Relaxed structures from a DFT study of these cases:
- a 2-atom Au cluster on bare tetragonal W2N(001), of the β-Mo2N type
- a single Au adatom on bare tetragonal W2N(001), of the β-Mo2N type
- a 3-atom Au cluster on bare tetragonal W2N(001), of the β-Mo2N type
- a 4-atom Au cluster on bare tetragonal W2N(001), of the β-Mo2N type
- a 5-atom Au cluster on bare tetragonal W2N(001), of the β-Mo2N type
- a 6-atom Au cluster on bare tetragonal W2N(001), of the β-Mo2N type

They can include metastable forms and reference structures, such as a clean host or a free molecule. Learned potentials proposed many of the starting structures, and made any amorphous part.

A slab (Au4N32W64), relaxed in PBEsol with the first 48 atoms held:
100
Lattice="12.1025 0 0 0 12.1025 0 0 0 24.8" pbc="T T F"
W 3.026 0 2
W 9.077 0 2
W 0 3.026 2
W 6.051 3.026 2
W 3.026 6.051 2
W 9.077 6.051 2
W 0 9.077 2
W 6.051 9.077 2
N 4.538 1.513 2.143
N 10.59 1.513 2.143
N 1.513 4.538 2.143
N 7.564 4.538 2.143
N 4.538 7.564 2.143
N 10.59 7.564 2.143
N 1.513 10.59 2.143
N 7.564 10.59 2.143
W 0 0 2.286
W 6.051 0 2.286
W 3.026 3.026 2.286
W 9.077 3.026 2.286
W 0 6.051 2.286
W 6.051 6.051 2.286
W 3.026 9.077 2.286
W 9.077 9.077 2.286
W 1.513 1.513 3.96
W 7.564 1.513 3.96
W 4.538 4.538 3.96
W 10.59 4.538 3.96
W 1.513 7.564 3.96
W 7.564 7.564 3.96
W 4.538 10.59 3.96
W 10.59 10.59 3.96
N 3.026 0 4.103
N 9.077 0 4.103
N 0 3.026 4.103
N 6.051 3.026 4.103
N 3.026 6.051 4.103
N 9.077 6.051 4.103
N 0 9.077 4.103
N 6.051 9.077 4.103
W 4.538 1.513 4.246
W 10.59 1.513 4.246
W 1.513 4.538 4.246
W 7.564 4.538 4.246
W 4.538 7.564 4.246
W 10.59 7.564 4.246
W 1.513 10.59 4.246
W 7.564 10.59 4.246
W 0 0 5.899
W 6.051 0 6.139
N 1.506 1.498 6.079
N 7.557 1.519 6.067
W 9.067 3.054 6.127
N 4.536 4.534 6.076
N 10.59 4.54 6.084
W 0 6.051 6.131
W 6.051 6.051 6.124
N 1.512 7.562 6.084
N 7.567 7.568 6.076
W 3.035 9.049 6.127
N 4.545 10.583 6.067
N 10.596 10.604 6.078
W 3.02 3.024 6.153
W 9.083 9.079 6.152
W 3.061 0.026 6.298
W 6.057 3.021 6.327
W 0.051 3.055 6.309
W 9.078 6.048 6.333
W 3.025 6.055 6.334
W 12.053 9.048 6.309
W 6.046 9.081 6.327
W 9.042 12.076 6.297
N -0.001 0 7.904
W 4.556 1.497 7.975
W 10.581 1.462 7.95
W 1.465 4.524 8.025
W 7.557 4.548 7.971
W 4.545 7.554 7.971
W 10.637 7.579 8.025
W 1.52 10.642 7.952
W 7.546 10.606 7.974
W 7.601 1.5 8.062
W 1.642 1.588 8.118
W 10.616 4.458 8.101
W 4.56 4.561 8.068
W 7.543 7.54 8.067
W 1.488 7.645 8.101
W 10.46 10.514 8.118
W 4.503 10.601 8.062
N 6.051 0 8.337
N 9.03 3.045 8.304
N 3.112 3.077 8.345
N 0 6.052 8.28
N 8.991 9.025 8.344
N 3.072 9.058 8.305
N 6.051 6.051 8.356
Au 12.067 2.733 9.897
Au 0.035 9.369 9.897
Au 10.633 0.014 10.283
Au 1.45 12.092 10.286

A slab (Au4N32W64), relaxed in PBEsol with the first 48 atoms held:
100
Lattice="12.1025 0 0 0 12.1025 0 0 0 24.8" pbc="T T F"
W 3.026 0 2
W 9.077 0 2
W 0 3.026 2
W 6.051 3.026 2
W 3.026 6.051 2
W 9.077 6.051 2
W 0 9.077 2
W 6.051 9.077 2
N 4.538 1.513 2.143
N 10.59 1.513 2.143
N 1.513 4.538 2.143
N 7.564 4.538 2.143
N 4.538 7.564 2.143
N 10.59 7.564 2.143
N 1.513 10.59 2.143
N 7.564 10.59 2.143
W 0 0 2.286
W 6.051 0 2.286
W 3.026 3.026 2.286
W 9.077 3.026 2.286
W 0 6.051 2.286
W 6.051 6.051 2.286
W 3.026 9.077 2.286
W 9.077 9.077 2.286
W 1.513 1.513 3.96
W 7.564 1.513 3.96
W 4.538 4.538 3.96
W 10.59 4.538 3.96
W 1.513 7.564 3.96
W 7.564 7.564 3.96
W 4.538 10.59 3.96
W 10.59 10.59 3.96
N 3.026 0 4.103
N 9.077 0 4.103
N 0 3.026 4.103
N 6.051 3.026 4.103
N 3.026 6.051 4.103
N 9.077 6.051 4.103
N 0 9.077 4.103
N 6.051 9.077 4.103
W 4.538 1.513 4.246
W 10.59 1.513 4.246
W 1.513 4.538 4.246
W 7.564 4.538 4.246
W 4.538 7.564 4.246
W 10.59 7.564 4.246
W 1.513 10.59 4.246
W 7.564 10.59 4.246
W 0.007 6.056 5.931
W 0.005 0.004 6.122
W 6.048 0.003 6.124
N 1.52 1.51 6.083
N 7.566 1.514 6.072
W 3.031 3.006 6.133
N 4.547 4.531 6.059
N 10.599 4.55 6.087
W 6.051 6.054 6.106
N 1.512 7.555 6.067
N 7.556 7.573 6.071
W 3.011 9.075 6.15
W 9.063 9.086 6.137
N 4.532 10.59 6.071
N 10.592 10.593 6.08
W 9.083 3.028 6.152
W 3.029 0.002 6.331
W 6.032 3.008 6.32
W 12.076 3.004 6.309
W 9.047 6.026 6.293
W 3.048 6.065 6.301
W 0.029 9.101 6.305
W 6.049 9.083 6.317
W 9.077 12.094 6.33
W 4.543 1.504 7.975
W 10.632 1.523 8.017
W 1.496 4.566 7.952
W 7.567 4.589 8.003
N 0.028 6.049 7.952
W 10.618 7.529 7.967
W 4.55 7.555 7.964
W 1.464 10.574 8.022
W 7.556 10.598 7.972
W 7.558 1.493 8.064
W 1.484 1.572 8.107
W 4.501 4.531 8.052
W 10.5 4.471 8.123
W 7.597 7.534 8.093
W 1.596 7.625 8.089
W 10.613 10.528 8.095
W 4.546 10.594 8.065
N 6.045 -0.001 8.347
N 3.054 3.009 8.314
N 9.016 2.971 8.32
N 6.009 6.057 8.263
N 3.083 9.109 8.343
N 9.039 9.1 8.294
N 12.1 12.096 8.267
Au 0.035 3.245 9.908
Au 9.02 6.042 9.892
Au 12.077 8.799 9.919
Au 11.659 5.991 10.459

A slab (Au4N32W64), relaxed in PBEsol with the first 48 atoms held:
100
Lattice="12.1025 0 0 0 12.1025 0 0 0 24.8" pbc="T T F"
W 3.026 0 2
W 9.077 0 2
W 0 3.026 2
W 6.051 3.026 2
W 3.026 6.051 2
W 9.077 6.051 2
W 0 9.077 2
W 6.051 9.077 2
N 4.538 1.513 2.143
N 10.59 1.513 2.143
N 1.513 4.538 2.143
N 7.564 4.538 2.143
N 4.538 7.564 2.143
N 10.59 7.564 2.143
N 1.513 10.59 2.143
N 7.564 10.59 2.143
W 0 0 2.286
W 6.051 0 2.286
W 3.026 3.026 2.286
W 9.077 3.026 2.286
W 0 6.051 2.286
W 6.051 6.051 2.286
W 3.026 9.077 2.286
W 9.077 9.077 2.286
W 1.513 1.513 3.96
W 7.564 1.513 3.96
W 4.538 4.538 3.96
W 10.59 4.538 3.96
W 1.513 7.564 3.96
W 7.564 7.564 3.96
W 4.538 10.59 3.96
W 10.59 10.59 3.96
N 3.026 0 4.103
N 9.077 0 4.103
N 0 3.026 4.103
N 6.051 3.026 4.103
N 3.026 6.051 4.103
N 9.077 6.051 4.103
N 0 9.077 4.103
N 6.051 9.077 4.103
W 4.538 1.513 4.246
W 10.59 1.513 4.246
W 1.513 4.538 4.246
W 7.564 4.538 4.246
W 4.538 7.564 4.246
W 10.59 7.564 4.246
W 1.513 10.59 4.246
W 7.564 10.59 4.246
W 6.052 0.004 6.135
W 12.096 0.004 6.109
N 1.513 1.514 6.072
N 7.571 1.513 6.078
W 3.029 3.027 6.136
W 9.085 3.02 6.107
N 4.539 4.546 6.078
N 10.592 4.543 6.061
W 0.001 6.053 6.131
W 6.046 6.06 6.107
N 1.512 7.563 6.063
N 7.569 7.566 6.061
W 3.03 9.071 6.109
W 9.078 9.078 6.131
N 4.54 10.59 6.072
N 10.588 10.589 6.063
W 0.006 3.032 6.32
W 6.038 3.012 6.306
W 3.023 6.04 6.328
W 9.124 6.098 6.302
W 12.069 9.044 6.309
W 6.057 9.083 6.32
W 3.022 12.099 6.314
W 9.066 12.1 6.328
W 10.593 1.516 7.959
W 1.518 4.535 7.976
W 7.565 4.54 7.972
W 4.542 7.567 7.959
W 10.589 7.563 7.981
W 1.512 10.589 7.978
W 7.561 10.595 7.976
W 1.506 1.484 8.086
W 4.522 1.496 8.067
W 7.523 1.568 8.093
W 4.594 4.497 8.094
W 10.598 4.55 8.056
W 1.507 7.553 8.059
W 7.576 7.573 8.056
W 4.51 10.582 8.086
W 10.578 10.583 8.059
N 2.994 3.048 8.285
N 9.112 3.024 8.264
N 6.049 6.087 8.263
N 12.097 6.057 8.342
N 3.02 9.042 8.273
N 9.083 9.071 8.342
N 6.074 12.071 8.284
N 12.068 12.097 8.273
Au 2.862 11.939 9.873
Au 6.372 3.348 9.997
Au 4.58 1.548 10.821
Au 6.001 2.956 12.549

A slab (Au4N32W64), relaxed in PBEsol with the first 48 atoms held:
100
Lattice="12.1025 0 0 0 12.1025 0 0 0 24.8" pbc="T T F"
W 3.026 0 2
W 9.077 0 2
W 0 3.026 2
W 6.051 3.026 2
W 3.026 6.051 2
W 9.077 6.051 2
W 0 9.077 2
W 6.051 9.077 2
N 4.538 1.513 2.143
N 10.59 1.513 2.143
N 1.513 4.538 2.143
N 7.564 4.538 2.143
N 4.538 7.564 2.143
N 10.59 7.564 2.143
N 1.513 10.59 2.143
N 7.564 10.59 2.143
W 0 0 2.286
W 6.051 0 2.286
W 3.026 3.026 2.286
W 9.077 3.026 2.286
W 0 6.051 2.286
W 6.051 6.051 2.286
W 3.026 9.077 2.286
W 9.077 9.077 2.286
W 1.513 1.513 3.96
W 7.564 1.513 3.96
W 4.538 4.538 3.96
W 10.59 4.538 3.96
W 1.513 7.564 3.96
W 7.564 7.564 3.96
W 4.538 10.59 3.96
W 10.59 10.59 3.96
N 3.026 0 4.103
N 9.077 0 4.103
N 0 3.026 4.103
N 6.051 3.026 4.103
N 3.026 6.051 4.103
N 9.077 6.051 4.103
N 0 9.077 4.103
N 6.051 9.077 4.103
W 4.538 1.513 4.246
W 10.59 1.513 4.246
W 1.513 4.538 4.246
W 7.564 4.538 4.246
W 4.538 7.564 4.246
W 10.59 7.564 4.246
W 1.513 10.59 4.246
W 7.564 10.59 4.246
W 9.082 9.084 5.93
W 6.032 0.004 6.134
N 1.512 1.506 6.071
N 7.557 1.522 6.06
W 3.029 3.021 6.125
W 9.08 3.026 6.11
N 4.54 4.54 6.072
N 10.6 4.531 6.071
W 0.01 6.037 6.134
N 1.516 7.567 6.078
N 7.575 7.573 6.087
W 3.029 9.081 6.122
N 4.535 10.597 6.083
N 10.581 10.588 6.067
W -0.001 12.088 6.15
W 6.054 6.056 6.152
W 3.027 0.005 6.331
W 9.086 0.02 6.301
W 0.005 3.024 6.316
W 6.031 3.005 6.321
W 3.014 6.049 6.329
W 9.049 6.021 6.293
W 0.025 9.109 6.304
W 6.03 9.052 6.309
N 9.08 9.099 7.95
W 4.53 1.516 7.977
W 10.582 1.522 7.963
W 1.52 4.533 7.972
W 7.614 4.544 8.005
W 4.55 7.608 8.017
W 10.562 7.585 7.961
W 1.496 10.543 8.021
W 7.598 10.569 7.956
W 1.515 1.525 8.065
W 7.556 1.478 8.053
W 4.516 4.534 8.064
W 10.55 4.566 8.093
W 7.495 7.477 8.123
W 1.451 7.593 8.093
W 4.595 10.565 8.108
W 10.647 10.674 8.089
N 6.037 0.027 8.315
N 0.032 0.057 8.344
N 3.026 3.019 8.348
N 9.08 2.982 8.27
N 0.023 6.011 8.288
N 5.997 5.99 8.32
N 3.018 9.075 8.267
Au 9.076 6.014 9.891
Au 11.806 9.047 9.921
Au 6.243 9.108 9.903
Au 8.974 8.656 10.457

A slab (Au4N32W64, net moment 0.2 μB), relaxed in r2SCAN+rVV10 with the first 48 atoms held:
100
Lattice="12.1025 0 0 0 12.1025 0 0 0 24.8" pbc="T T F"
W 3.026 0 2
W 9.077 0 2
W 0 3.026 2
W 6.051 3.026 2
W 3.026 6.051 2
W 9.077 6.051 2
W 0 9.077 2
W 6.051 9.077 2
N 4.538 1.513 2.143
N 10.59 1.513 2.143
N 1.513 4.538 2.143
N 7.564 4.538 2.143
N 4.538 7.564 2.143
N 10.59 7.564 2.143
N 1.513 10.59 2.143
N 7.564 10.59 2.143
W 0 0 2.286
W 6.051 0 2.286
W 3.026 3.026 2.286
W 9.077 3.026 2.286
W 0 6.051 2.286
W 6.051 6.051 2.286
W 3.026 9.077 2.286
W 9.077 9.077 2.286
W 1.513 1.513 3.96
W 7.564 1.513 3.96
W 4.538 4.538 3.96
W 10.59 4.538 3.96
W 1.513 7.564 3.96
W 7.564 7.564 3.96
W 4.538 10.59 3.96
W 10.59 10.59 3.96
N 3.026 0 4.103
N 9.077 0 4.103
N 0 3.026 4.103
N 6.051 3.026 4.103
N 3.026 6.051 4.103
N 9.077 6.051 4.103
N 0 9.077 4.103
N 6.051 9.077 4.103
W 4.538 1.513 4.246
W 10.59 1.513 4.246
W 1.513 4.538 4.246
W 7.564 4.538 4.246
W 4.538 7.564 4.246
W 10.59 7.564 4.246
W 1.513 10.59 4.246
W 7.564 10.59 4.246
W 0 -0.001 5.891
W 6.051 0 6.143
N 1.498 1.492 6.088
N 7.557 1.518 6.07
W 9.069 3.054 6.131
N 4.533 4.531 6.083
N 10.589 4.54 6.088
W 0 6.051 6.125
W 6.052 6.052 6.13
N 1.512 7.56 6.088
N 7.569 7.572 6.083
W 3.033 9.049 6.131
N 4.544 10.582 6.07
N 10.604 10.61 6.086
W 3.014 3.02 6.162
W 9.088 9.083 6.163
W 3.059 0.024 6.316
W 6.055 3.021 6.344
W 0.055 3.062 6.329
W 12.05 9.041 6.329
W 6.047 9.082 6.344
W 9.042 12.078 6.315
W 3.023 6.049 6.353
W 9.081 6.055 6.353
N 0 0 7.904
W 10.583 1.457 7.949
W 4.558 1.496 7.979
W 1.464 4.53 8.033
W 7.558 4.549 7.974
W 4.545 7.554 7.974
W 10.64 7.574 8.032
W 1.519 10.646 7.95
W 7.546 10.607 7.979
W 7.599 1.504 8.072
W 1.652 1.599 8.13
W 10.612 4.456 8.111
W 4.564 4.564 8.082
W 7.54 7.538 8.082
W 1.493 7.647 8.112
W 10.452 10.504 8.129
W 4.505 10.599 8.073
N 9.03 3.046 8.323
N 0.001 6.052 8.282
N 3.074 9.058 8.324
N 6.052 0.001 8.357
N 3.126 3.09 8.375
N 6.052 6.052 8.383
N 8.978 9.014 8.376
Au 12.07 2.736 9.931
Au 0.034 9.367 9.931
Au 10.596 0.01 10.302
Au 1.497 12.096 10.304

A slab (Au4N32W64), relaxed in RPBE with the first 48 atoms held:
100
Lattice="12.1025 0 0 0 12.1025 0 0 0 24.8" pbc="T T F"
W 3.026 0 2
W 9.077 0 2
W 0 3.026 2
W 6.051 3.026 2
W 3.026 6.051 2
W 9.077 6.051 2
W 0 9.077 2
W 6.051 9.077 2
N 4.538 1.513 2.143
N 10.59 1.513 2.143
N 1.513 4.538 2.143
N 7.564 4.538 2.143
N 4.538 7.564 2.143
N 10.59 7.564 2.143
N 1.513 10.59 2.143
N 7.564 10.59 2.143
W 0 0 2.286
W 6.051 0 2.286
W 3.026 3.026 2.286
W 9.077 3.026 2.286
W 0 6.051 2.286
W 6.051 6.051 2.286
W 3.026 9.077 2.286
W 9.077 9.077 2.286
W 1.513 1.513 3.96
W 7.564 1.513 3.96
W 4.538 4.538 3.96
W 10.59 4.538 3.96
W 1.513 7.564 3.96
W 7.564 7.564 3.96
W 4.538 10.59 3.96
W 10.59 10.59 3.96
N 3.026 0 4.103
N 9.077 0 4.103
N 0 3.026 4.103
N 6.051 3.026 4.103
N 3.026 6.051 4.103
N 9.077 6.051 4.103
N 0 9.077 4.103
N 6.051 9.077 4.103
W 4.538 1.513 4.246
W 10.59 1.513 4.246
W 1.513 4.538 4.246
W 7.564 4.538 4.246
W 4.538 7.564 4.246
W 10.59 7.564 4.246
W 1.513 10.59 4.246
W 7.564 10.59 4.246
N 1.513 1.512 6.133
N 7.561 1.517 6.13
N 4.54 4.54 6.13
N 10.586 4.542 6.13
N 1.517 7.561 6.13
N 7.563 7.563 6.13
N 4.542 10.585 6.129
N 10.59 10.59 6.133
W 0 0 6.169
W 6.051 0 6.196
W 3.024 3.024 6.2
W 9.078 3.024 6.2
W 0 6.051 6.192
W 6.051 6.051 6.21
W 3.024 9.079 6.2
W 9.079 9.079 6.2
W 3.032 0.003 6.386
W 0 3.03 6.387
W 6.052 3.027 6.402
W 3.025 6.051 6.401
W 9.077 6.052 6.401
W -0.001 9.073 6.386
W 6.05 9.076 6.402
W 9.071 12.1 6.386
W 4.52 1.495 8.106
W 10.592 1.511 8.119
W 1.494 4.52 8.107
W 7.558 4.544 8.077
W 4.545 7.558 8.077
W 10.609 7.582 8.107
W 1.512 10.592 8.119
W 7.583 10.609 8.106
W 1.543 1.54 8.208
W 7.589 1.492 8.183
W 10.607 4.511 8.184
W 4.563 4.564 8.167
W 7.539 7.54 8.167
W 1.495 7.591 8.184
W 4.514 10.61 8.182
W 10.56 10.562 8.208
N 0 0 8.306
N 6.051 0 8.399
N 3.065 3.064 8.403
N 9.04 3.06 8.415
N 0 6.051 8.389
N 3.063 9.042 8.415
N 9.038 9.038 8.403
N 6.051 6.051 8.517
Au 2.966 0.027 10.124
Au 0.024 2.985 10.12
Au 12.078 9.118 10.12
Au 9.128 12.075 10.124

A slab (Au4N32W64, net moment 0.1 μB), relaxed in r2SCAN+rVV10 with the first 48 atoms held:
100
Lattice="12.1025 0 0 0 12.1025 0 0 0 24.8" pbc="T T F"
W 3.026 0 2
W 9.077 0 2
W 0 3.026 2
W 6.051 3.026 2
W 3.026 6.051 2
W 9.077 6.051 2
W 0 9.077 2
W 6.051 9.077 2
N 4.538 1.513 2.143
N 10.59 1.513 2.143
N 1.513 4.538 2.143
N 7.564 4.538 2.143
N 4.538 7.564 2.143
N 10.59 7.564 2.143
N 1.513 10.59 2.143
N 7.564 10.59 2.143
W 0 0 2.286
W 6.051 0 2.286
W 3.026 3.026 2.286
W 9.077 3.026 2.286
W 0 6.051 2.286
W 6.051 6.051 2.286
W 3.026 9.077 2.286
W 9.077 9.077 2.286
W 1.513 1.513 3.96
W 7.564 1.513 3.96
W 4.538 4.538 3.96
W 10.59 4.538 3.96
W 1.513 7.564 3.96
W 7.564 7.564 3.96
W 4.538 10.59 3.96
W 10.59 10.59 3.96
N 3.026 0 4.103
N 9.077 0 4.103
N 0 3.026 4.103
N 6.051 3.026 4.103
N 3.026 6.051 4.103
N 9.077 6.051 4.103
N 0 9.077 4.103
N 6.051 9.077 4.103
W 4.538 1.513 4.246
W 10.59 1.513 4.246
W 1.513 4.538 4.246
W 7.564 4.538 4.246
W 4.538 7.564 4.246
W 10.59 7.564 4.246
W 1.513 10.59 4.246
W 7.564 10.59 4.246
W 6.053 0.004 6.133
W 12.099 0 6.106
N 1.514 1.515 6.077
N 7.573 1.514 6.082
W 3.03 3.027 6.133
W 9.083 3.023 6.103
N 4.539 4.548 6.083
N 10.591 4.544 6.066
W 0.001 6.053 6.139
W 6.048 6.057 6.103
N 1.513 7.564 6.069
N 7.569 7.566 6.066
W 3.025 9.074 6.107
W 9.079 9.078 6.139
N 4.54 10.591 6.077
N 10.59 10.59 6.069
W 0.009 3.034 6.336
W 6.032 3.007 6.324
W 3.02 6.038 6.345
W 9.132 6.106 6.318
W 12.066 9.04 6.328
W 6.06 9.086 6.335
W 3.022 12.098 6.333
W 9.063 12.097 6.345
W 10.595 1.517 7.956
W 1.522 4.531 7.98
W 7.57 4.545 7.975
W 4.543 7.569 7.956
W 10.589 7.564 7.99
W 1.511 10.588 7.989
W 7.557 10.599 7.98
W 1.501 1.484 8.096
W 4.519 1.492 8.061
W 7.515 1.569 8.104
W 4.595 4.488 8.105
W 10.598 4.553 8.07
W 1.505 7.548 8.073
W 7.579 7.574 8.069
W 4.509 10.577 8.096
W 10.573 10.582 8.073
N 2.993 3.041 8.3
N 9.113 3.02 8.27
N 6.046 6.088 8.269
N 3.017 9.04 8.284
N 6.067 12.07 8.299
N 12.066 12.094 8.283
N 12.097 6.056 8.371
N 9.081 9.071 8.371
Au 2.843 11.921 9.912
Au 6.401 3.378 10.028
Au 4.588 1.552 10.812
Au 6 2.964 12.574

A slab (Au4N32W64), relaxed in RPBE with the first 48 atoms held:
100
Lattice="12.1025 0 0 0 12.1025 0 0 0 24.8" pbc="T T F"
W 3.026 0 2
W 9.077 0 2
W 0 3.026 2
W 6.051 3.026 2
W 3.026 6.051 2
W 9.077 6.051 2
W 0 9.077 2
W 6.051 9.077 2
N 4.538 1.513 2.143
N 10.59 1.513 2.143
N 1.513 4.538 2.143
N 7.564 4.538 2.143
N 4.538 7.564 2.143
N 10.59 7.564 2.143
N 1.513 10.59 2.143
N 7.564 10.59 2.143
W 0 0 2.286
W 6.051 0 2.286
W 3.026 3.026 2.286
W 9.077 3.026 2.286
W 0 6.051 2.286
W 6.051 6.051 2.286
W 3.026 9.077 2.286
W 9.077 9.077 2.286
W 1.513 1.513 3.96
W 7.564 1.513 3.96
W 4.538 4.538 3.96
W 10.59 4.538 3.96
W 1.513 7.564 3.96
W 7.564 7.564 3.96
W 4.538 10.59 3.96
W 10.59 10.59 3.96
N 3.026 0 4.103
N 9.077 0 4.103
N 0 3.026 4.103
N 6.051 3.026 4.103
N 3.026 6.051 4.103
N 9.077 6.051 4.103
N 0 9.077 4.103
N 6.051 9.077 4.103
W 4.538 1.513 4.246
W 10.59 1.513 4.246
W 1.513 4.538 4.246
W 7.564 4.538 4.246
W 4.538 7.564 4.246
W 10.59 7.564 4.246
W 1.513 10.59 4.246
W 7.564 10.59 4.246
N 1.515 1.514 6.136
N 7.567 1.512 6.141
N 4.538 4.541 6.144
N 10.592 4.54 6.124
N 1.514 7.563 6.126
N 7.566 7.566 6.123
N 4.539 10.592 6.135
N 10.588 10.592 6.126
W 6.046 0.007 6.218
W 12.099 0.005 6.19
W 3.033 3.024 6.225
W 9.079 3.023 6.195
W 0.006 6.048 6.205
W 6.046 6.054 6.19
W 3.03 9.075 6.192
W 9.074 9.084 6.205
W 0.01 3.032 6.408
W 6.039 3.011 6.403
W 3.021 6.039 6.417
W 9.118 6.093 6.384
W 12.074 9.048 6.393
W 6.056 9.085 6.406
W 3.023 12.1 6.409
W 9.064 12.1 6.416
W 10.593 1.515 8.072
W 1.522 4.534 8.094
W 7.56 4.54 8.098
W 4.539 7.566 8.071
W 10.588 7.562 8.086
W 1.511 10.592 8.098
W 7.56 10.595 8.091
W 1.507 1.474 8.194
W 4.528 1.494 8.193
W 7.54 1.575 8.199
W 4.608 4.503 8.207
W 10.602 4.553 8.161
W 1.504 7.55 8.164
W 7.582 7.58 8.159
W 4.498 10.582 8.192
W 10.575 10.579 8.164
N 2.999 3.047 8.431
N 9.117 3.03 8.417
N 6.053 6.099 8.405
N 3.014 9.04 8.422
N 6.078 12.073 8.419
N 12.063 12.095 8.418
N 12.097 6.058 8.496
N 9.086 9.071 8.498
Au 2.829 11.912 10.115
Au 6.405 3.42 10.247
Au 4.649 1.495 11.074
Au 6.21 2.84 12.858

A slab (Au5N32W64), relaxed in PBEsol with the first 48 atoms held:
101
Lattice="12.1025 0 0 0 12.1025 0 0 0 24.8" pbc="T T F"
W 3.026 0 2
W 9.077 0 2
W 0 3.026 2
W 6.051 3.026 2
W 3.026 6.051 2
W 9.077 6.051 2
W 0 9.077 2
W 6.051 9.077 2
N 4.538 1.513 2.143
N 10.59 1.513 2.143
N 1.513 4.538 2.143
N 7.564 4.538 2.143
N 4.538 7.564 2.143
N 10.59 7.564 2.143
N 1.513 10.59 2.143
N 7.564 10.59 2.143
W 0 0 2.286
W 6.051 0 2.286
W 3.026 3.026 2.286
W 9.077 3.026 2.286
W 0 6.051 2.286
W 6.051 6.051 2.286
W 3.026 9.077 2.286
W 9.077 9.077 2.286
W 1.513 1.513 3.96
W 7.564 1.513 3.96
W 4.538 4.538 3.96
W 10.59 4.538 3.96
W 1.513 7.564 3.96
W 7.564 7.564 3.96
W 4.538 10.59 3.96
W 10.59 10.59 3.96
N 3.026 0 4.103
N 9.077 0 4.103
N 0 3.026 4.103
N 6.051 3.026 4.103
N 3.026 6.051 4.103
N 9.077 6.051 4.103
N 0 9.077 4.103
N 6.051 9.077 4.103
W 4.538 1.513 4.246
W 10.59 1.513 4.246
W 1.513 4.538 4.246
W 7.564 4.538 4.246
W 4.538 7.564 4.246
W 10.59 7.564 4.246
W 1.513 10.59 4.246
W 7.564 10.59 4.246
W 0 0 5.905
W 6.051 0 6.116
N 1.504 1.504 6.076
N 7.557 1.523 6.076
W 9.055 3.048 6.131
N 4.535 4.536 6.072
N 10.581 4.546 6.076
W 0 6.051 6.116
W 6.051 6.051 6.123
N 1.523 7.557 6.076
N 7.566 7.566 6.072
W 3.048 9.055 6.131
N 4.546 10.581 6.076
N 10.598 10.598 6.075
W 3.023 3.023 6.153
W 9.079 9.078 6.152
W 3.063 0.038 6.289
W 6.06 3.031 6.329
W 0.038 3.064 6.289
W 9.071 6.043 6.328
W 3.031 6.06 6.329
W 12.065 9.039 6.289
W 6.042 9.071 6.328
W 9.039 12.066 6.289
N -0.001 -0.001 7.914
W 10.608 1.492 7.941
W 1.492 10.608 7.941
W 4.515 1.459 8.016
W 1.459 4.516 8.016
W 7.557 4.544 7.974
W 4.544 7.556 7.974
W 10.641 7.586 8.015
W 7.586 10.641 8.015
W 7.629 1.465 8.094
W 1.604 1.604 8.104
W 10.633 4.468 8.094
W 4.558 4.557 8.064
W 7.544 7.544 8.063
W 1.465 7.629 8.094
W 10.498 10.498 8.104
W 4.468 10.633 8.094
N 3.094 3.094 8.328
N 9.037 3.061 8.292
N 12.1 6.049 8.263
N 3.061 9.037 8.292
N 9.008 9.009 8.327
N 6.049 12.1 8.262
N 6.051 6.051 8.359
Au 9.318 0.039 9.911
Au 12.062 2.784 9.91
Au 0.039 9.319 9.91
Au 2.783 12.062 9.911
Au 0 0.001 10.471

A slab (Au5N32W64), relaxed in PBEsol with the first 48 atoms held:
101
Lattice="12.1025 0 0 0 12.1025 0 0 0 24.8" pbc="T T F"
W 3.026 0 2
W 9.077 0 2
W 0 3.026 2
W 6.051 3.026 2
W 3.026 6.051 2
W 9.077 6.051 2
W 0 9.077 2
W 6.051 9.077 2
N 4.538 1.513 2.143
N 10.59 1.513 2.143
N 1.513 4.538 2.143
N 7.564 4.538 2.143
N 4.538 7.564 2.143
N 10.59 7.564 2.143
N 1.513 10.59 2.143
N 7.564 10.59 2.143
W 0 0 2.286
W 6.051 0 2.286
W 3.026 3.026 2.286
W 9.077 3.026 2.286
W 0 6.051 2.286
W 6.051 6.051 2.286
W 3.026 9.077 2.286
W 9.077 9.077 2.286
W 1.513 1.513 3.96
W 7.564 1.513 3.96
W 4.538 4.538 3.96
W 10.59 4.538 3.96
W 1.513 7.564 3.96
W 7.564 7.564 3.96
W 4.538 10.59 3.96
W 10.59 10.59 3.96
N 3.026 0 4.103
N 9.077 0 4.103
N 0 3.026 4.103
N 6.051 3.026 4.103
N 3.026 6.051 4.103
N 9.077 6.051 4.103
N 0 9.077 4.103
N 6.051 9.077 4.103
W 4.538 1.513 4.246
W 10.59 1.513 4.246
W 1.513 4.538 4.246
W 7.564 4.538 4.246
W 4.538 7.564 4.246
W 10.59 7.564 4.246
W 1.513 10.59 4.246
W 7.564 10.59 4.246
N 7.564 1.512 6.033
N 10.589 10.59 6.033
W 6.066 0.01 6.102
N 1.508 1.511 6.064
W 3.03 3.026 6.138
W 9.067 3.01 6.104
N 4.54 4.537 6.093
N 10.588 4.533 6.064
W 6.051 6.046 6.138
W 0 6.056 6.138
N 1.512 7.565 6.092
N 7.566 7.57 6.064
W 3.022 9.078 6.138
W 9.086 9.092 6.102
N 4.544 10.592 6.064
W 12.088 12.093 6.102
W 3.026 0 6.312
W 9.077 0.001 6.327
W 6.056 3.021 6.308
W 12.089 3.012 6.332
W 3.025 6.052 6.324
W 9.077 6.051 6.312
W 6.065 9.091 6.332
W 12.098 9.081 6.306
W 4.552 1.514 7.989
W 10.58 1.501 7.998
W 1.523 4.549 7.962
W 7.562 4.526 7.989
W 4.528 7.554 7.962
W 10.592 7.578 7.989
W 1.499 10.588 7.989
W 7.575 10.6 7.998
W 1.555 1.531 8.059
W 7.572 1.51 8.124
W 4.58 4.497 8.115
W 10.607 4.579 8.059
W 7.546 7.524 8.058
W 1.469 7.608 8.114
W 4.497 10.572 8.059
W 10.583 10.596 8.121
N 0.026 0.026 8.232
N 9.104 3.051 8.236
N 9.051 9.051 8.232
N 6.027 12.077 8.232
N 3.014 3.041 8.322
N 0.014 6.04 8.322
N 6.037 6.063 8.322
N 3.036 9.062 8.322
Au 6.139 2.937 9.91
Au 12.006 9.173 9.913
Au 8.087 0.983 10.603
Au 10.028 11.148 10.582
Au 9.066 12.101 12.844
